Relaxed structures: P6/mmm TaB2(10-11) on Cmcm ZrSi2(001)

8 cells of TaB2(10-11) on 4 of ZrSi2(001), with [11-2-3] along [310]; the film is strained by +2.5% and +1.5% in the plane and −0.4% along its normal. The learned potential PET-MAD placed the film on the substrate, for up to three pairs of terminations. DFT then relaxed up to 6 Å on each side of the interface, with the rest of the substrate held and the rest of the film rigid, and the same atoms of each slab alone.

The interface (96 B, 56 Si, 48 Ta and 28 Zr atoms), relaxed in r2SCAN+rVV10:
228
Lattice="5.523 7.4057 0 -9.2051 7.4057 0 0 0 38.4" pbc="T T F"
Si -7.36 6.881 7.217
Si -3.678 6.881 7.217
Si 0.004 6.881 7.217
Si 3.686 6.881 7.217
Zr 0.001 1.543 7.459
Si -1.837 3.62 7.527
Si 1.845 3.62 7.527
Zr -5.522 8.949 7.459
Zr -1.84 8.949 7.459
Zr 1.842 8.949 7.459
Si -3.678 11.025 7.527
Si 0.004 11.025 7.527
Zr -5.522 5.862 9.138
Zr -1.84 5.862 9.138
Zr 1.842 5.862 9.138
Zr -3.681 13.268 9.138
Si -3.68 3.703 9.172
Si 0.002 3.703 9.172
Si -7.363 8.134 9.213
Si -3.681 8.134 9.213
Si 0.001 8.134 9.213
Si 3.683 8.134 9.213
Si -5.521 11.108 9.172
Si -1.839 11.108 9.172
Si -7.363 6.602 11.03
Si -3.681 6.602 11.03
Si 0.001 6.602 11.03
Si 3.683 6.602 11.03
Zr 0 1.568 11.054
Si -1.838 3.712 11.071
Si 1.844 3.712 11.071
Zr -5.523 8.974 11.054
Zr -1.841 8.974 11.054
Zr 1.841 8.974 11.054
Si -3.679 11.118 11.071
Si 0.003 11.118 11.071
Si -3.682 3.704 12.866
Si 0 3.704 12.866
Zr -5.523 5.84 12.866
Zr -1.841 5.84 12.866
Zr 1.841 5.84 12.866
Si -7.364 8.176 12.866
Si -3.682 8.176 12.866
Si 0 8.176 12.866
Si 3.682 8.176 12.866
Si -5.523 11.11 12.866
Si -1.841 11.11 12.866
Zr -3.682 13.246 12.866
Zr 0.018 1.558 14.687
Si -1.856 3.701 14.71
Si 1.861 3.697 14.695
Si -7.34 6.644 14.733
Si -3.716 6.621 14.723
Si -0.017 6.579 14.676
Si 3.698 6.618 14.672
Zr -1.831 8.942 14.705
Zr -5.496 8.967 14.712
Zr 1.821 8.967 14.678
Si -3.679 11.109 14.732
Si -0.032 11.118 14.762
Si 0.009 3.706 16.5
Zr 1.855 5.855 16.458
Si 0.021 8.008 16.517
Si -3.645 8.14 16.549
Si 3.647 8.138 16.458
Si -5.539 11.161 16.548
Zr -3.678 13.28 16.54
Si -3.74 3.7 16.587
Zr -1.895 5.824 16.553
Si -7.307 8.22 16.551
Si -1.853 11.058 16.61
Zr -5.559 5.866 16.686
Zr -0.063 1.544 18.177
Zr 1.846 8.93 18.219
Si -1.958 3.687 18.313
Si 1.84 3.706 18.327
Si 0.032 6.252 18.397
Zr -1.714 8.662 18.362
Zr -5.326 9.065 18.378
Si -0.139 10.914 18.383
Si -3.681 6.69 18.537
Si -7.439 6.842 18.466
Si 3.647 6.795 18.46
Si -3.729 11.307 18.482
B -3.001 3.309 20.181
B -0.213 7.177 20.164
B -3.297 8.012 20.204
B 2.766 6.094 20.3
B -0.457 11.706 20.29
B -3.473 12.552 20.293
B -0.031 2.35 20.44
B -6.291 8.869 20.488
Ta -2.291 5.625 20.578
Ta -5.357 6.597 20.644
Ta 0.724 4.72 20.679
Ta 3.501 8.392 20.749
Ta 0.439 9.473 20.736
Ta -2.597 10.341 20.733
Ta -5.586 11.229 20.718
Ta -8.287 7.496 20.789
B -1.341 3.383 20.941
B -4.322 4.353 20.897
B 4.43 6.148 20.919
B 1.442 7.147 20.875
B -1.59 8.093 20.87
B -4.619 8.974 20.944
B -1.816 12.651 20.905
B 1.611 2.466 20.997
B -1.014 4.517 22.331
B -3.981 5.451 22.294
B 1.749 8.238 22.336
B -1.269 9.154 22.335
B 1.965 3.594 22.394
B -6.998 6.336 22.368
B 4.742 7.266 22.388
B -4.255 10.069 22.365
Ta -0.291 6.903 22.625
Ta -3.047 3.186 22.7
Ta 2.7 5.983 22.724
Ta -3.286 7.81 22.656
Ta -0.516 11.505 22.733
Ta -3.518 12.431 22.746
Ta -0.072 2.254 22.761
Ta -6.273 8.713 22.759
B 0.639 4.618 23.043
B -2.337 5.545 23.01
B -5.332 6.449 23.035
B -8.329 7.368 23.101
B 3.403 8.305 23.075
B 0.409 9.235 23.061
B -2.586 10.162 23.061
B -5.58 11.088 23.06
B -1.792 2.023 24.436
B 0.973 5.734 24.413
B -2.003 6.657 24.394
B -4.993 7.568 24.422
B 0.755 10.357 24.42
B -2.241 11.274 24.434
B -5.237 12.203 24.435
B -7.999 8.492 24.45
Ta 1.926 3.447 24.796
Ta -1.063 4.374 24.775
Ta -4.046 5.297 24.757
Ta -7.035 6.222 24.785
Ta 4.689 7.148 24.8
Ta 1.694 8.07 24.774
Ta -1.298 8.989 24.766
Ta -4.285 9.916 24.783
B -0.12 2.11 25.116
B -3.111 3.035 25.116
B 2.642 5.812 25.116
B -0.35 6.738 25.116
B -3.341 7.664 25.116
B -6.333 8.59 25.116
B -0.58 11.367 25.116
B -3.571 12.292 25.116
B 0.213 3.204 26.496
B -2.779 4.129 26.496
B -5.77 5.055 26.496
B 2.974 6.907 26.496
B -0.017 7.832 26.496
B -3.009 8.758 26.496
B -6.001 9.684 26.496
B -3.239 13.387 26.496
Ta -1.836 1.851 26.841
Ta 0.926 5.553 26.841
Ta -2.066 6.479 26.841
Ta -5.058 7.405 26.841
Ta -8.049 8.331 26.841
Ta 0.696 10.182 26.841
Ta -2.296 11.108 26.841
Ta -5.288 12.034 26.841
B 1.873 3.285 27.182
B -1.118 4.211 27.182
B -4.11 5.137 27.182
B -7.102 6.062 27.182
B 4.635 6.988 27.182
B 1.643 7.914 27.182
B -1.349 8.839 27.182
B -4.34 9.765 27.182
B -0.549 0.702 28.564
B 2.213 4.405 28.564
B -0.779 5.331 28.564
B -3.77 6.256 28.564
B -6.762 7.182 28.564
B 1.983 9.034 28.564
B -1.009 9.959 28.564
B -4.001 10.885 28.564
Ta 0.165 3.057 28.882
Ta -2.827 3.983 28.882
Ta -5.818 4.908 28.882
Ta 2.926 6.76 28.882
Ta -0.065 7.686 28.882
Ta -3.057 8.611 28.882
Ta -6.049 9.537 28.882
Ta -3.287 13.24 28.882
B -1.871 1.741 29.246
B 0.891 5.444 29.246
B -2.101 6.37 29.246
B -5.093 7.295 29.246
B -8.084 8.221 29.246
B 0.661 10.072 29.246
B -2.331 10.998 29.246
B -5.323 11.924 29.246
Ta -0.592 0.568 30.868
B -1.543 2.823 30.948
B -4.534 3.749 30.948
Ta 2.169 4.271 30.868
Ta -0.823 5.196 30.868
Ta -3.814 6.122 30.868
B 1.219 6.526 30.948
Ta -6.806 7.048 30.868
B -1.773 7.452 30.948
B -4.765 8.377 30.948
Ta 1.939 8.899 30.868
B -7.756 9.303 30.948
Ta -1.053 9.825 30.868
Ta -4.044 10.751 30.868
B -2.003 12.08 30.948
B -4.995 13.006 30.948
B 0.145 2.99 31.258
B -2.847 3.916 31.258
B -5.838 4.842 31.258
B 2.907 6.693 31.258
B -0.085 7.619 31.258
B -3.077 8.545 31.258
B -6.068 9.47 31.258
B -3.307 13.173 31.258

The strained slab of P6/mmm TaB2(10-11) alone (96 B and 48 Ta atoms), relaxed in r2SCAN+rVV10:
144
Lattice="5.523 7.4057 0 -9.2051 7.4057 0 0 0 24" pbc="T T F"
B -0.063 2.345 6.531
B -3.055 3.271 6.531
B 2.699 6.048 6.531
B -0.293 6.973 6.531
B -3.285 7.899 6.531
B -6.277 8.825 6.531
B -0.523 11.602 6.531
B -3.515 12.528 6.531
B 1.616 2.487 6.847
B -1.375 3.412 6.847
B -4.367 4.338 6.847
B 4.378 6.189 6.847
B 1.386 7.115 6.847
B -1.605 8.041 6.847
B -4.597 8.967 6.847
B -1.836 12.669 6.847
Ta 0.665 4.737 6.946
Ta -2.326 5.663 6.946
Ta -5.318 6.589 6.946
Ta -8.31 7.514 6.946
Ta 3.427 8.44 6.946
Ta 0.435 9.366 6.946
Ta -2.557 10.291 6.946
Ta -5.548 11.217 6.946
B 1.951 3.568 8.561
B -1.041 4.494 8.561
B -4.032 5.419 8.561
B -7.024 6.345 8.561
B 4.713 7.271 8.561
B 1.721 8.197 8.561
B -1.271 9.122 8.561
B -4.262 10.048 8.561
Ta -0.092 2.243 8.929
Ta -3.084 3.169 8.929
Ta 2.669 5.946 8.928
Ta -0.322 6.872 8.929
Ta -3.314 7.797 8.929
Ta -6.305 8.723 8.929
Ta -0.552 11.5 8.929
Ta -3.544 12.426 8.928
B 0.628 4.611 9.238
B -2.363 5.536 9.238
B -5.355 6.462 9.238
B -8.347 7.388 9.238
B 3.39 8.313 9.238
B 0.398 9.239 9.238
B -2.593 10.165 9.238
B -5.585 11.091 9.238
B -1.797 2.023 10.622
B 0.965 5.726 10.622
B -2.027 6.652 10.622
B -5.018 7.577 10.622
B -8.01 8.503 10.622
B 0.735 10.354 10.622
B -2.257 11.28 10.622
B -5.249 12.206 10.622
Ta 1.918 3.462 10.976
Ta -1.073 4.388 10.976
Ta -4.065 5.313 10.976
Ta -7.057 6.239 10.976
Ta 4.68 7.165 10.976
Ta 1.688 8.091 10.976
Ta -1.303 9.016 10.976
Ta -4.295 9.942 10.976
B -0.133 2.118 11.312
B -3.125 3.044 11.312
B 2.628 5.821 11.312
B -0.363 6.747 11.312
B -3.355 7.672 11.312
B -6.347 8.598 11.312
B -0.593 11.375 11.312
B -3.585 12.301 11.312
B 0.199 3.212 12.691
B -2.792 4.138 12.691
B -5.784 5.063 12.691
B 2.961 6.915 12.691
B -0.031 7.841 12.691
B -3.022 8.766 12.691
B -6.014 9.692 12.691
B -3.253 13.395 12.691
Ta -1.849 1.859 13.037
Ta 0.912 5.562 13.037
Ta -2.08 6.487 13.037
Ta -5.071 7.413 13.037
Ta -8.063 8.339 13.037
Ta 0.682 10.19 13.037
Ta -2.31 11.116 13.037
Ta -5.301 12.042 13.037
B 1.86 3.293 13.377
B -1.132 4.219 13.377
B -4.124 5.145 13.377
B -7.115 6.071 13.377
B 4.621 6.996 13.377
B 1.63 7.922 13.377
B -1.362 8.848 13.377
B -4.354 9.774 13.377
B -0.562 0.71 14.76
B 2.199 4.413 14.76
B -0.792 5.339 14.76
B -3.784 6.265 14.76
B -6.776 7.19 14.76
B 1.969 9.042 14.76
B -1.023 9.968 14.76
B -4.014 10.893 14.76
Ta 0.151 3.065 15.078
Ta -2.84 3.991 15.078
Ta -5.832 4.917 15.078
Ta 2.913 6.768 15.078
Ta -0.079 7.694 15.078
Ta -3.071 8.62 15.078
Ta -6.062 9.545 15.078
Ta -3.301 13.248 15.078
B -1.884 1.749 15.441
B 0.877 5.452 15.441
B -2.115 6.378 15.441
B -5.106 7.303 15.441
B -8.098 8.229 15.441
B 0.647 10.081 15.441
B -2.345 11.006 15.441
B -5.336 11.932 15.441
Ta -0.606 0.576 17.064
B -1.556 2.831 17.143
B -4.548 3.757 17.143
Ta 2.155 4.279 17.064
Ta -0.836 5.205 17.064
Ta -3.828 6.13 17.064
B 1.205 6.534 17.143
Ta -6.819 7.056 17.064
B -1.786 7.46 17.143
B -4.778 8.386 17.143
Ta 1.925 8.908 17.064
B -7.77 9.311 17.143
Ta -1.066 9.833 17.064
Ta -4.058 10.759 17.064
B -2.017 12.088 17.143
B -5.008 13.014 17.143
B 0.131 2.999 17.453
B -2.86 3.924 17.453
B -5.852 4.85 17.453
B 2.893 6.702 17.453
B -0.099 7.627 17.453
B -3.09 8.553 17.453
B -6.082 9.479 17.453
B -3.321 13.182 17.453
